Relaxed structures: amorphous SiO2/HfO2 with an oxide layer of 75% Mg and 25% Al

Each slab has the added oxide between SiO2 below and HfO2 above. Learned potentials melted, quenched and relaxed it. DFT then relaxed only its middle, for up to 12 steps.

A slab (Al2Hf24Mg6O105Si24), relaxed in r2SCAN:
161
Lattice="10.5 0 0 0 10.5 0 0 0 29" pbc="T T F"
O 4.485 0.013 5.173
O 4.401 7.62 5.236
O 4.502 2.638 5.719
O 2.312 8.982 5.813
Si 3.951 9.093 5.772
O 3.802 5.15 5.915
Si 5.057 1.201 6.17
O 6.688 1.162 6.335
O 2.048 3.235 6.547
Si 4.222 6.594 6.516
Si 3.596 3.694 6.564
O 0.42 6.954 6.95
Si 1.615 8.083 7.022
O 8.996 0.065 7.222
O 10.227 4.294 7.173
O 4.698 9.013 7.236
O 5.656 6.439 7.259
O 8.428 6.353 7.448
O 2.917 7.122 7.431
Si 0.862 3.185 7.647
Si 7.608 0.792 7.651
O 4.47 0.941 7.687
Si 9.959 5.845 7.689
O 0.477 1.61 7.83
O 0.916 9.347 7.823
Si 10.395 0.1 8.084
O 4.059 3.789 8.111
Si 6.963 6.134 8.151
O 6.933 4.547 8.441
Si 5.059 10.08 8.383
O 8.03 2.126 8.522
O 6.671 10.283 8.55
O 1.39 3.783 9.074
O 10.302 5.969 9.272
Si 3.018 3.365 9.396
Si 7.619 3.429 9.393
O 10.018 0.093 9.625
O 6.73 6.809 9.649
O 4.305 9.809 9.728
O 8.902 4.022 10.235
O 2.814 1.999 10.251
O 6.439 3.052 10.448
O 3.856 4.233 10.501
Mg 2.9 0.099 10.657
Si 9.979 5.19 10.65
Si 6.104 6.762 11.136
Si 10.035 0.035 11.219
Si 5.234 3.738 11.266
O 4.832 7.684 11.436
O 0.797 4.767 11.535
O 1.006 9.835 11.55
O 9.349 6.318 11.638
O 10.088 1.568 11.797
O 5.746 5.264 11.751
O 8.91 9.64 11.788
Mg 2.764 3.074 12.24
O 1.536 7.26 12.345
O 7.153 7.385 12.253
O 3.144 9.391 12.322
O 4.728 2.699 12.377
Si 4.573 8.726 12.701
Si 1.647 8.832 12.705
Mg 7.35 9.418 12.654
Si 1.496 5.668 12.776
O 5.558 9.986 12.759
O 2.942 4.979 12.902
Si 8.428 6.539 12.925
Si 10.494 1.966 13.325
O 1.633 1.968 13.433
O 7.898 5.172 13.497
Mg 4.6 5.671 13.637
Mg 5.391 1.329 13.741
O 7.47 1.708 13.843
O 9.801 3.294 13.922
O 4.47 7.763 14.006
O 8.903 7.494 14.136
O 0.726 5.524 14.163
O 1.379 9.166 14.243
O 10.117 0.734 14.338
O 5.681 3.994 14.465
Hf 7.707 3.562 14.572
O 7.636 9.617 14.592
O 3.842 0.61 14.882
Al 8.423 0.643 14.894
Hf 1.805 0.738 15.325
Si 8.021 8.231 15.343
O 4.281 5.692 15.587
Hf 0.18 4.424 15.776
O 6.691 7.478 15.82
Mg 0.653 8.092 15.785
Si 4.944 4.228 15.917
O 6.102 1.693 16.177
O 1.096 2.418 16.206
Hf 4.685 7.654 16.226
O 3.877 3.101 16.293
O 8.688 3.699 16.278
O 10.226 6.3 16.403
Al 4.649 0.728 16.506
O 9.09 8.575 16.515
O 8.522 0.932 16.581
O 0.812 10.042 16.676
O 6.106 4.291 17.033
O 1.778 4.734 16.959
O 2.483 7.893 16.962
O 5.091 9.53 17.13
O 2.959 0.763 17.248
Hf 7.244 2.48 17.731
Hf 2.511 2.896 17.765
Hf 9.636 0.019 17.932
O 4.631 6.712 17.934
Hf 9.342 7.048 18.068
O 7.786 5.889 18.318
Hf 2.393 6.2 18.322
Hf 2.145 9.509 18.385
O 6.074 1.129 18.733
O 0.145 8.681 18.764
O 9.034 1.819 18.863
O 3.48 4.648 18.942
Hf 5.984 5.458 18.901
O 0.343 5.959 18.914
O 8.151 9.567 18.873
Hf 6.15 9.603 19.039
O 1.126 3.225 19.225
O 0.898 0.415 19.345
O 6.439 3.486 19.366
O 3.667 2.22 19.509
O 3.54 9.983 19.728
O 6.282 7.82 19.817
O 2.535 7.523 19.855
O 9.005 7.226 20.122
Hf 10.416 2.051 20.356
Hf 5.428 2.002 20.594
Hf 2.719 3.664 20.699
Hf 10.177 5.566 20.839
O 6.04 5.641 20.915
Hf 10.004 8.94 20.862
O 6.196 10.416 20.968
O 1.651 5.287 21.113
Hf 2.555 0.196 21.348
O 9.745 3.62 21.394
Hf 7.417 7.239 21.429
O 9.703 0.452 21.491
O 1.803 2.124 21.52
O 4.437 3.748 21.622
O 7.225 2.327 21.686
O 1.27 9.251 21.651
O 0.183 7.161 21.899
Hf 2.274 7.319 21.903
O 8.359 8.918 22.047
O 8.481 5.661 22.135
O 4.271 0.938 22.172
Hf 7.993 0.576 22.606
Hf 5.078 5.461 22.645
O 3.391 9.052 22.603
Hf 5.311 9.503 22.585
Hf 8.117 3.703 22.82
O 5.876 7.531 22.755
O 3.324 6.192 23.147
O 6.463 4.462 23.619
O 8.716 2.048 23.725
O 6.551 10.384 23.776

A slab (Al2Hf24Mg6O105Si24), relaxed in r2SCAN:
161
Lattice="10.5 0 0 0 10.5 0 0 0 28" pbc="T T F"
O 0.985 2.749 5.145
O 1.237 5.369 5.272
O 4.037 5.784 5.343
O 2.121 0.061 5.519
O 10.129 0.573 5.52
O 2.299 7.861 5.497
O 9.185 4.072 5.728
Si 0.334 4.105 5.842
O 6.572 4.59 5.831
Si 2.515 6.272 5.82
O 8.583 8.67 5.824
Si 1.067 1.28 5.854
O 7.373 2.01 5.907
O 6.233 7.219 5.891
Si 5.492 5.781 6.157
Si 7.741 3.559 6.359
Si 1.964 9.177 6.394
Si 9.562 9.841 6.432
O 6.373 9.893 6.364
Si 7.108 8.425 6.523
Si 7.122 0.737 6.922
O 0.416 9.106 6.944
O 8.574 0.166 7.449
O 1.441 1.63 7.423
O 0.587 4.054 7.443
O 2.531 6.176 7.437
O 5.068 5.57 7.717
O 2.905 9.26 7.72
O 7.752 3.458 8.014
O 3.155 3.699 7.987
O 7.347 8.009 8.083
O 6.284 1.317 8.178
Si 1.657 3.068 8.159
Si 3.575 5.255 8.272
Si 6.768 2.678 9.023
Si 2.92 9.125 9.324
Mg 5.465 10.03 9.507
Si 7.979 8.32 9.627
O 1.412 2.696 9.715
O 5.513 3.454 9.702
O 9.403 9.107 9.727
O 3.428 5.713 9.781
O 4.251 8.356 9.779
O 1.479 8.747 9.827
O 3.414 0.124 9.921
O 7.606 2.066 10.237
O 8.292 6.839 10.208
O 6.819 9.096 10.383
Si 0.205 9.3 10.723
O 0.467 0.444 10.863
O 5.379 0.933 11.139
Si 1.177 1.866 11.11
O 6.402 5.396 11.14
Si 5.454 4.1 11.245
O 1.329 5.027 11.19
O 9.118 4.641 11.333
Si 2.857 5.504 11.287
Si 7.986 5.798 11.375
Si 3.796 0.51 11.49
Si 6.79 1.7 11.59
Mg 4.608 7.883 11.667
O 3.962 4.368 11.784
O 2.662 1.595 11.863
O 0.364 2.852 12.117
Si 0.071 4.474 12.102
O 0.244 8.501 12.068
O 2.988 6.827 12.179
O 6.177 3.046 12.26
O 7.861 0.972 12.456
O 4.006 9.777 12.522
O 7.953 6.351 12.888
O 8.008 8.918 12.984
Mg 1.202 7.34 13.248
O 0.109 5.347 13.437
O 5.713 7.857 13.355
Si 7.874 10.367 13.647
Si 7.314 7.631 13.661
Al 4.928 9.334 14.088
O 6.295 0.01 14.225
O 9.12 0.185 14.548
Mg 9.575 6.266 14.927
Mg 6.073 1.865 15.082
Mg 2.412 2.734 15.111
O 0.61 7.515 15.072
O 4.286 2.533 15.219
O 7.82 7.411 15.153
Al 9.464 1.694 15.309
O 0.531 2.468 15.279
O 7.903 2.52 15.328
O 3.94 8.818 15.36
O 2.435 3.972 16.838
O 9.491 6.452 16.932
O 6.007 1.396 17.036
O 2.491 1.468 17.038
O 5.955 6.637 17.026
Hf 0.612 7.798 17.031
O 9.43 9.025 17.045
O 6.152 9.158 16.98
O 9.527 1.318 17.071
O 6.023 3.894 17.07
O 2.556 6.952 17.091
Hf 4.4 7.949 17.115
O 9.501 3.829 17.16
Hf 4.28 2.768 17.302
Hf 7.728 7.929 17.297
Hf 0.75 2.773 17.43
Hf 7.721 2.79 17.44
O 1.037 9.49 18.197
O 4.111 9.492 18.411
Hf 6.042 0.038 18.516
Hf 2.514 5.45 18.505
Hf 9.541 10.444 18.524
Hf 2.535 0.237 18.605
Hf 5.96 5.334 18.565
Hf 9.511 5.287 18.608
O 4.171 4.249 18.73
O 0.834 4.237 18.843
O 7.772 9.43 18.829
O 7.728 4.233 18.895
O 0.681 6.753 18.935
O 0.736 1.445 19.037
O 7.761 1.436 18.993
O 4.293 1.498 19.007
O 7.784 6.737 18.974
O 4.279 6.751 19.014
O 2.502 0.328 20.672
O 6.011 0.331 20.67
O 9.512 0.331 20.666
O 2.5 5.58 20.674
O 6.009 5.585 20.67
O 9.507 5.584 20.676
O 2.505 2.852 20.872
O 6.008 2.856 20.862
O 9.506 2.858 20.864
O 2.515 8.105 20.869
O 6.014 8.108 20.86
O 9.517 8.106 20.869
Hf 0.754 1.738 21.155
Hf 4.258 1.74 21.157
Hf 7.759 1.74 21.151
Hf 0.764 6.988 21.162
Hf 4.264 6.991 21.156
Hf 7.764 6.991 21.156
Hf 2.506 4.323 22.257
Hf 6.009 4.325 22.251
Hf 9.506 4.324 22.257
Hf 2.515 9.574 22.258
Hf 6.017 9.573 22.252
Hf 9.517 9.576 22.253
O 0.758 0.362 22.627
O 4.26 0.365 22.625
O 7.768 0.365 22.621
O 0.758 5.613 22.634
O 4.256 5.615 22.623
O 7.755 5.617 22.629
O 0.752 3.171 22.684
O 4.26 3.175 22.682
O 7.756 3.174 22.68
O 0.768 8.421 22.689
O 4.27 8.423 22.684
O 7.763 8.424 22.682

A slab (Al2Hf24Mg6O105Si24), relaxed in r2SCAN:
161
Lattice="10.5 0 0 0 10.5 0 0 0 28" pbc="T T F"
O 5.09 1.649 5.191
O 2.459 2.173 5.206
O 3.092 10.142 5.173
O 7.808 2.2 5.456
O 2.63 7.328 5.48
Si 3.602 1.123 5.676
O 6.095 4.151 5.717
O 10.441 2.784 5.771
O 9.418 0.23 5.934
Si 6.279 2.517 5.908
O 2.141 4.635 5.864
O 0.182 6.115 5.926
Si 3.26 8.761 6.024
Si 1.507 3.139 6.103
Si 9.194 1.832 6.232
O 4.846 8.746 6.247
Si 1.749 6.162 6.256
O 8.343 5.433 6.363
O 9.32 8.074 6.491
Si 6.777 5.261 6.708
O 6.265 6.781 6.663
O 7.219 9.412 6.786
Si 9.443 6.507 6.862
Si 8.832 9.543 6.887
Si 6.088 8.315 7.153
O 3.617 1.126 7.307
O 6.202 2.205 7.506
O 2.619 8.9 7.501
O 1.699 2.822 7.698
O 8.988 1.961 7.857
O 1.749 6.509 7.864
O 6.53 4.688 8.208
Si 3.077 2.262 8.334
O 4.138 3.494 8.434
O 9.324 9.931 8.385
O 9.465 6.393 8.494
Si 5.746 3.326 8.585
Si 2.61 7.685 8.576
O 5.972 8.357 8.786
O 3.969 6.852 8.89
Si 9.113 0.875 9.125
O 2.97 1.682 9.835
Si 4.961 7.722 9.834
O 7.739 0.945 9.934
Si 9.748 5.927 9.962
O 1.821 7.862 9.983
O 5.99 2.877 10.065
O 4.093 9.026 10.33
O 10.222 0.949 10.355
O 9.621 4.457 10.389
Si 6.622 1.646 10.854
O 5.614 6.937 11.025
O 10.208 6.996 11.03
O 5.597 0.446 11.15
Si 2.919 1.974 11.434
Si 1.367 7.183 11.415
Si 4.453 9.944 11.607
O 1.35 2.449 11.67
O 1.823 5.63 11.73
Si 0.088 1.406 11.886
Mg 0.043 4.097 12.041
O 3.193 0.426 12.08
O 7.024 2.314 12.217
O 3.779 3.061 12.195
O 9.534 2.347 12.652
Al 5.375 7.258 12.701
O 1.615 8.109 12.662
O 4.77 8.93 12.819
O 0.649 0.385 13.04
Hf 2.554 4.853 13.626
O 4.352 6.015 13.575
O 6.72 6.621 13.599
Mg 2.364 9.565 13.661
O 0.463 4.654 13.817
Hf 7.791 1.641 13.889
Mg 4.753 2.635 13.868
O 5.924 0.964 14.265
O 9.02 0.191 14.448
O 5.91 4.044 14.426
Si 5.774 5.621 14.482
Si 0.098 0.498 14.659
O 2.942 3.15 14.74
Mg 0.2 6.341 15.027
O 2.171 6.096 15.062
Mg 9.96 3.677 15.234
O 3.597 9.913 15.244
O 0.982 9.792 15.268
O 8.2 2.718 15.443
O 0.443 1.866 15.485
Al 5.252 10.395 15.494
O 9.047 5.503 15.74
O 5.832 6.289 15.99
O 6.301 9.195 16.276
Hf 2.324 2.847 16.716
O 0.876 4.348 16.728
O 0.759 7.499 16.69
O 5.508 1.126 16.825
O 3.613 4.499 16.797
O 3.433 7.797 16.87
Hf 2.278 9.475 16.862
Hf 7.604 6.027 16.966
Hf 2.392 6.094 17.107
O 2.665 0.927 17.214
Hf 7.324 2.271 17.236
O 6.733 4.211 17.266
O 8.378 8.146 17.426
O 8.27 0.323 17.512
Si 7.39 9.462 17.451
O 8.995 2.747 18.189
Hf 4.974 4.441 18.343
Hf 10.194 7.672 18.345
Hf 10.263 4.249 18.438
Hf 4.842 7.836 18.369
Hf 4.408 1.038 18.507
Mg 10.143 1.001 18.476
O 3.621 2.847 18.502
O 9.047 5.899 18.47
O 0.699 9.55 18.502
O 3.744 9.579 18.554
O 3.786 6.128 18.702
O 1.009 2.615 18.763
O 1.078 6.087 18.819
O 6.299 6.287 18.757
O 6.436 9.384 18.798
O 6.121 2.462 18.911
O 5.108 0.843 20.479
O 10.358 0.848 20.468
O 5.103 4.337 20.481
O 10.354 4.343 20.468
O 5.105 7.833 20.481
O 10.356 7.845 20.47
O 2.387 0.842 20.663
O 7.636 0.84 20.673
O 2.383 4.346 20.666
O 7.63 4.338 20.681
O 2.385 7.845 20.665
O 7.633 7.84 20.676
Hf 1.27 2.594 20.947
Hf 1.269 6.095 20.949
Hf 1.27 9.594 20.949
Hf 6.519 2.588 20.968
Hf 6.519 6.089 20.968
Hf 6.522 9.59 20.963
Hf 3.853 0.841 22.06
Hf 9.111 0.841 22.058
Hf 3.852 4.342 22.062
Hf 9.111 4.339 22.06
Hf 3.852 7.841 22.062
Hf 9.109 7.841 22.059
O 5.149 2.588 22.44
O 10.406 2.594 22.425
O 5.15 6.086 22.44
O 10.405 6.092 22.426
O 5.148 9.59 22.431
O 10.404 9.596 22.424
O 2.707 2.593 22.476
O 7.964 2.588 22.493
O 2.706 6.095 22.481
O 7.965 6.092 22.489
O 2.706 9.593 22.484
O 7.963 9.592 22.49

A slab (Al2Hf24Mg6O105Si24), relaxed in r2SCAN:
161
Lattice="10.5 0 0 0 10.5 0 0 0 28" pbc="T T F"
O 4.387 8.602 5.148
O 2.157 7.042 5.288
O 7.006 9.18 5.313
O 1.742 9.541 5.366
O 4.971 0.527 5.558
O 9.665 8.575 5.576
Si 2.89 8.423 5.724
Si 5.517 9.542 5.865
O 5.868 2.868 6.003
O 2.182 4.626 6.028
O 10.315 5.756 5.968
O 10.125 0.453 6.096
O 7.888 6.806 6.072
Si 8.16 8.385 6.147
O 8.047 4.34 6.172
Si 0.329 9.527 6.186
O 3.144 2.26 6.311
Si 1.388 6 6.265
Si 4.702 1.822 6.47
O 0.4 2.81 6.486
Si 8.85 5.644 6.636
Si 1.938 3.24 6.791
Si 7.188 3.207 6.894
Si 9.874 1.693 7.068
O 8.286 2.009 7.05
O 3.113 8.473 7.341
O 5.635 9.435 7.478
O 8.072 8.752 7.741
O 0.643 9.047 7.723
O 1.496 6.551 7.797
O 4.987 1.571 8.062
O 8.966 5.626 8.26
Si 1.843 8.073 8.265
O 1.97 3.516 8.376
O 6.578 3.609 8.364
O 10.328 1.296 8.552
Si 6.776 9.222 8.605
Si 0.683 2.627 9.24
Si 5.58 2.615 9.193
O 7.469 0.005 9.315
O 9.871 3.591 9.418
Si 9.537 5.13 9.713
O 6.127 8.334 9.775
O 2.1 8.351 9.801
O 4.345 3.269 9.982
O 6.438 1.996 10.443
O 0.448 5.667 10.412
O 1.267 2.189 10.606
Si 7.331 0.704 10.741
O 8.403 5.433 10.846
Si 1.568 8.451 11.317
Si 6.098 8.574 11.379
Si 3.75 3.167 11.494
O 2.7 4.426 11.512
O 10.482 8.492 11.493
O 8.681 1.034 11.584
Si 1.453 5.431 11.666
O 6.533 10.139 11.704
O 2.113 6.963 11.922
Mg 1.53 0.996 11.965
O 7.004 7.407 11.983
O 3.376 1.692 12.057
O 4.668 8.615 12.062
O 2.256 9.671 12.115
Si 7.902 6.075 12.258
O 4.962 3.567 12.516
Mg 4.115 10.461 12.708
Mg 3.68 7.34 12.991
Si 9.059 0.668 13.117
O 0.75 5.049 13.053
O 7.027 4.994 13.076
Al 9.799 8.16 13.053
O 9.064 6.611 13.219
O 0.111 1.155 13.413
O 8.898 9.584 13.534
Si 5.585 4.52 13.625
O 4.575 5.788 13.843
O 8.144 1.252 14.294
O 0.479 8.195 14.318
O 4.79 0.8 14.53
O 3.408 8.227 14.749
Mg 6.485 1.858 14.941
O 5.778 3.715 15.036
Hf 0.721 5.003 15.011
O 1.875 3.448 15.242
O 2.211 0.305 15.379
Hf 0.588 1.812 15.367
O 9.771 3.425 15.374
Mg 8.628 10.098 15.518
O 6.028 7.596 15.633
Hf 4.287 6.676 15.683
Si 3.764 0.668 15.761
O 2.06 6.387 15.755
Hf 1.598 8.464 15.761
O 10.184 0.336 16.443
O 3.753 1.985 16.829
O 7.307 2.323 16.814
O 4.062 4.863 16.903
O 4.299 10.078 16.863
O 7.271 10.156 16.881
O 0.085 5.176 17.024
Mg 2.405 3.565 17.208
O 7.393 4.85 17.242
O 0.252 8.076 17.239
Hf 5.761 3.66 17.269
Hf 9.109 3.703 17.316
Hf 6.08 8.587 17.329
O 0.764 2.422 17.418
O 4.331 7.482 17.58
O 7.288 7.46 18.301
Hf 0.178 0.763 18.479
Hf 7.41 0.945 18.479
Hf 0.299 6.568 18.485
Hf 4.062 0.728 18.577
O 5.559 2.155 18.694
O 9.049 2.208 18.695
Hf 3.64 5.966 18.693
Al 7.353 5.83 18.819
O 2.104 0.1 18.889
O 2.082 7.146 18.919
O 2.263 4.517 18.978
O 5.658 5.005 19.03
O 9.068 5.119 19.043
O 5.659 10.026 19.038
O 9.048 10.193 19.049
O 0.362 0.798 20.687
O 3.861 0.793 20.688
O 7.356 0.796 20.69
O 0.354 6.047 20.691
O 3.855 6.048 20.692
O 7.357 6.044 20.692
O 0.355 3.522 20.885
O 3.858 3.519 20.878
O 7.353 3.519 20.883
O 0.352 8.77 20.886
O 3.855 8.768 20.888
O 7.36 8.766 20.88
Hf 2.106 4.637 21.171
Hf 5.604 4.638 21.173
Hf 9.104 4.636 21.173
Hf 2.105 9.884 21.171
Hf 5.608 9.884 21.172
Hf 9.105 9.886 21.171
Hf 0.357 2.049 22.271
Hf 3.858 2.049 22.269
Hf 7.354 2.051 22.274
Hf 0.351 7.299 22.276
Hf 3.853 7.298 22.278
Hf 7.356 7.3 22.275
O 2.11 0.753 22.642
O 5.609 0.756 22.644
O 9.109 0.759 22.639
O 2.103 6.003 22.647
O 5.602 6.006 22.648
O 9.103 6.006 22.646
O 2.11 3.195 22.694
O 5.603 3.2 22.701
O 9.103 3.199 22.7
O 2.099 8.445 22.7
O 5.608 8.447 22.699
O 9.101 8.451 22.706

A slab (Al2Hf24Mg6O105Si24), relaxed in r2SCAN:
161
Lattice="10.5 0 0 0 10.5 0 0 0 28" pbc="T T F"
O 2.104 0.169 5.33
O 1.002 2.716 5.267
O 2.278 7.878 5.289
O 9.487 4.816 5.384
O 1.642 5.239 5.396
O 3.65 2.209 5.532
O 10.461 9.365 5.591
Si 0.465 4.179 5.809
Si 2.14 1.703 5.882
Si 1.547 9.244 5.871
O 7.857 9.764 5.938
O 6.905 5.936 6.032
O 4.192 6.049 5.974
Si 2.596 6.413 5.994
O 9.032 7.354 5.975
O 5.622 3.816 6.131
Si 8.516 5.862 6.245
O 6.033 1.217 6.304
Si 9.152 8.893 6.403
Si 4.952 2.414 6.48
Si 5.515 5.344 6.647
Si 6.982 0.121 7.006
O 0.287 3.91 7.399
O 2.01 1.713 7.518
O 2.138 6.531 7.549
O 1.738 9.137 7.474
O 8.753 5.523 7.809
O 6.092 9.52 7.836
O 8.085 0.843 7.989
O 4.447 2.524 8.03
O 9.304 9.105 8.038
O 5.449 5.414 8.283
O 3.814 0.083 8.398
Si 2.284 7.912 8.371
Si 9.769 4.477 8.499
Si 3.244 1.565 8.56
O 3.886 8.082 8.62
Si 4.805 9.402 8.807
Si 8.956 10.375 9.001
O 8.868 3.462 9.37
O 0.186 5.337 9.48
O 1.41 8.001 9.678
O 10.044 0.71 9.916
Si 5.735 5.764 9.859
O 6.441 7.149 9.929
O 2.774 1.86 10.061
O 5.441 9.636 10.299
O 6.769 4.632 10.545
O 8.432 9.648 10.456
Si 8.186 3.858 10.8
O 4.284 5.772 10.774
Si 0.206 5.46 11.066
Si 1.047 8.098 11.218
Mg 7.229 8.223 11.173
Si 9.671 10.428 11.36
O 1.743 5.125 11.452
O 10.4 6.993 11.478
Si 3.189 1.705 11.633
O 9.471 4.577 11.668
O 0.473 9.503 11.688
O 7.987 2.611 11.751
Si 3.046 6.069 11.801
O 3.667 0.139 11.892
Si 5.114 9.95 11.875
O 4.409 2.698 11.975
O 2.4 7.62 11.996
O 6.301 0.325 12.517
Mg 6.252 2.312 12.501
O 5.199 8.395 12.482
O 1.964 1.946 12.63
O 9.22 0.546 12.751
O 8.117 7.867 12.794
Mg 9.564 2.499 13.187
O 3.341 5.785 13.346
Mg 4.296 4.11 13.385
O 6.133 3.804 13.794
Si 8.967 7.431 14.062
Si 5.167 8.075 14.116
Mg 7.707 10.205 14.069
O 0.045 6.912 14.226
Mg 2.067 7.206 14.329
Al 2.149 1.984 14.391
O 0.478 2.443 14.698
O 8.559 3.284 14.724
O 5.586 6.603 14.655
O 5.932 9.399 14.701
O 3.44 3.172 14.848
Al 7.341 4.561 14.772
O 3.655 8.343 14.753
O 8.37 6.1 14.937
O 8.939 8.84 14.954
O 3.01 0.629 15.202
O 8.42 0.778 15.982
Hf 4.327 9.949 16.04
O 1.176 4.937 16.219
Hf 9.63 2.5 16.253
O 6.364 4.446 16.323
Hf 10.1 6.192 16.324
O 5.574 1.065 16.42
Hf 4.606 2.896 16.426
O 0.817 8.075 16.355
O 0.37 0.803 16.657
Hf 5.069 6.281 16.652
Hf 9.741 9.593 16.697
O 5.672 8.166 16.832
O 9.097 4.577 17.044
O 3.968 4.606 17.313
O 3.341 6.982 17.317
O 8.889 7.515 17.34
O 3.114 2.326 17.571
O 3.053 9.803 17.656
Hf 7.067 0.946 17.867
Hf 1.992 4.442 17.919
Hf 1.798 0.942 18.029
O 8.402 2.451 17.993
Hf 1.909 8.051 18.034
Hf 7.414 4.235 18.096
Hf 7.16 8.182 18.109
O 8.358 9.858 18.102
O 0.75 2.832 18.411
O 5.949 2.774 18.437
O 6.306 6.166 18.379
O 0.832 6.208 18.466
O 0.599 9.672 18.545
O 5.929 9.862 18.595
O 1.886 1.003 20.15
O 7.133 0.999 20.138
O 7.136 4.506 20.14
O 1.886 7.996 20.149
O 7.134 7.998 20.144
O 1.889 4.501 20.156
O 4.606 0.992 20.338
O 9.861 1.002 20.339
O 4.611 4.495 20.347
O 9.863 4.498 20.344
O 4.61 7.992 20.344
O 9.861 8 20.338
Hf 0.479 2.75 20.638
Hf 5.722 2.744 20.622
Hf 0.48 6.249 20.635
Hf 5.728 6.245 20.632
Hf 0.477 9.749 20.629
Hf 5.723 9.744 20.627
Hf 3.142 0.991 21.735
Hf 8.389 0.999 21.723
Hf 3.145 4.492 21.74
Hf 8.389 4.498 21.727
Hf 3.142 7.99 21.735
Hf 8.392 7.999 21.726
O 1.85 2.744 22.113
O 7.097 2.751 22.089
O 7.099 6.25 22.106
O 1.85 6.251 22.112
O 1.85 9.748 22.101
O 7.098 9.755 22.096
O 4.293 2.738 22.157
O 9.537 2.747 22.159
O 4.293 6.24 22.162
O 9.539 6.251 22.153
O 4.293 9.741 22.16
O 9.539 9.749 22.152

A slab (Al2Hf24Mg6O105Si24), relaxed in r2SCAN:
161
Lattice="10.5 0 0 0 10.5 0 0 0 28" pbc="T T F"
O 3.56 4.599 5.113
O 1.228 3.155 5.316
O 5.62 2.829 5.44
O 6.222 5.467 5.367
O 1.014 5.761 5.466
O 0.452 0.403 5.711
O 6.392 0.08 5.824
Si 5.069 4.354 5.76
Si 2.032 4.522 5.765
O 8.871 6.285 5.781
O 6.923 8.059 5.889
O 0.21 8.219 5.971
Si 7.275 6.494 6.122
Si 0.953 1.858 6.277
Si 10.4 6.647 6.267
Si 6.131 1.59 6.391
Si 10.399 9.663 6.643
Si 7.186 9.444 6.703
O 8.786 9.761 6.814
O 2.431 1.623 6.887
O 7.603 1.926 6.951
O 10.278 2.245 7.331
O 4.848 4.446 7.367
O 2.263 4.556 7.377
O 5.017 1.381 7.545
O 8.531 4.134 7.707
O 7.056 6.276 7.714
Si 8.781 2.547 7.838
O 0.083 6.417 7.878
Si 3.51 1.493 8.079
O 0.661 9.747 8.089
O 6.623 9.384 8.238
Si 3.548 4.322 8.336
Si 7.683 5.137 8.645
O 3.064 0.186 8.888
O 3.448 2.837 8.983
Si 10.444 5.644 9.311
Si 1.478 10.387 9.329
O 8.914 2.202 9.425
O 0.364 4.035 9.417
O 3.609 5.394 9.51
O 6.534 4.468 9.556
O 8.844 5.726 9.654
O 0.87 1.307 9.848
Si 6.574 9.684 9.825
O 5.854 0.658 10.02
Si 10.385 2.603 10.06
O 0.95 6.386 10.333
O 8.073 9.662 10.375
O 1.819 9.282 10.486
O 5.573 8.682 10.622
Mg 3.765 9.349 10.922
O 10.162 8.335 10.962
Si 6.139 4.305 11.127
Si 3.5 5.768 11.097
O 3.119 7.366 11.2
Si 1.206 7.792 11.187
O 5.297 2.933 11.293
Si 5.373 1.312 11.421
O 10.198 2.901 11.647
O 5.185 5.63 11.554
Si 8.882 8.993 11.656
O 3.974 0.674 11.947
O 7.483 4.271 11.979
O 2.637 4.794 11.978
Mg 6.026 7.479 12.125
O 7.867 7.903 12.359
O 6.547 0.86 12.483
Al 8.793 3.373 12.597
O 1.272 7.683 12.826
O 9.129 10.044 12.839
Mg 1.149 4.091 12.924
Mg 3.597 1.583 13.817
O 9.802 4.138 13.842
O 5.719 8.647 13.823
Mg 7.609 9.313 13.784
O 8.023 2.374 13.911
Si 6.614 1.506 13.977
O 5.311 2.302 14.306
O 2.158 2.927 14.336
O 1.374 5.387 14.702
Hf 1.644 7.393 14.691
O 3.543 7.775 14.836
Si 4.617 8.969 14.936
O 7 0.28 15.022
O 3.796 10.411 15.006
O 0.23 8.658 15.318
Hf 8.798 3.551 15.414
Si 2.208 4.144 15.407
O 7.32 4.729 15.462
O 3.638 4.624 15.903
O 5.243 9.11 16.531
Hf 0.363 10.053 16.629
O 8.457 1.907 16.717
O 1.278 3.83 16.81
O 2.173 9.121 16.83
O 1.825 1.135 16.961
O 8.801 6.917 16.971
O 8.87 9.768 16.989
Hf 7.103 0.262 17.057
O 5.294 1.352 17.113
O 2.01 6.501 17.054
Hf 3.617 0.057 17.161
Hf 7.245 5.628 17.213
O 5.329 6.354 17.171
Mg 0.179 5.676 17.302
O 9.195 4.366 17.363
Al 3.644 5.578 17.393
Hf 1.873 2.613 18.348
O 3.617 3.977 18.382
O 6.825 3.976 18.354
Hf 5.224 2.757 18.538
Hf 8.662 2.795 18.525
Hf 1.939 7.95 18.491
Hf 5.36 7.986 18.461
Hf 8.857 8.218 18.457
O 0.244 9.211 18.47
O 6.973 9.254 18.487
O 3.752 9.232 18.716
O 3.514 1.451 18.929
O 7.125 1.465 18.944
O 0.018 1.965 18.894
O 0.125 6.725 18.988
O 3.622 6.666 18.974
O 7.153 6.789 19.006
O 1.833 2.673 20.616
O 5.336 2.676 20.613
O 8.827 2.679 20.617
O 1.849 7.922 20.609
O 5.343 7.925 20.609
O 8.835 7.927 20.615
O 1.838 0.147 20.805
O 5.342 0.15 20.803
O 8.84 0.149 20.807
O 1.842 5.395 20.808
O 5.342 5.397 20.811
O 8.841 5.401 20.818
Hf 0.089 1.263 21.098
Hf 3.59 1.264 21.093
Hf 7.09 1.268 21.096
Hf 0.094 6.51 21.098
Hf 3.593 6.513 21.095
Hf 7.09 6.516 21.101
Hf 1.839 3.926 22.201
Hf 5.338 3.927 22.201
Hf 8.837 3.928 22.205
Hf 1.844 9.175 22.193
Hf 5.343 9.178 22.193
Hf 8.841 9.179 22.198
O 0.083 2.631 22.571
O 3.588 2.633 22.568
O 7.083 2.635 22.573
O 0.093 5.073 22.63
O 3.587 5.076 22.626
O 7.088 5.078 22.63
O 0.098 7.881 22.565
O 3.597 7.884 22.566
O 7.087 7.886 22.573
O 0.091 10.322 22.624
O 3.591 10.326 22.618
O 7.093 10.328 22.621
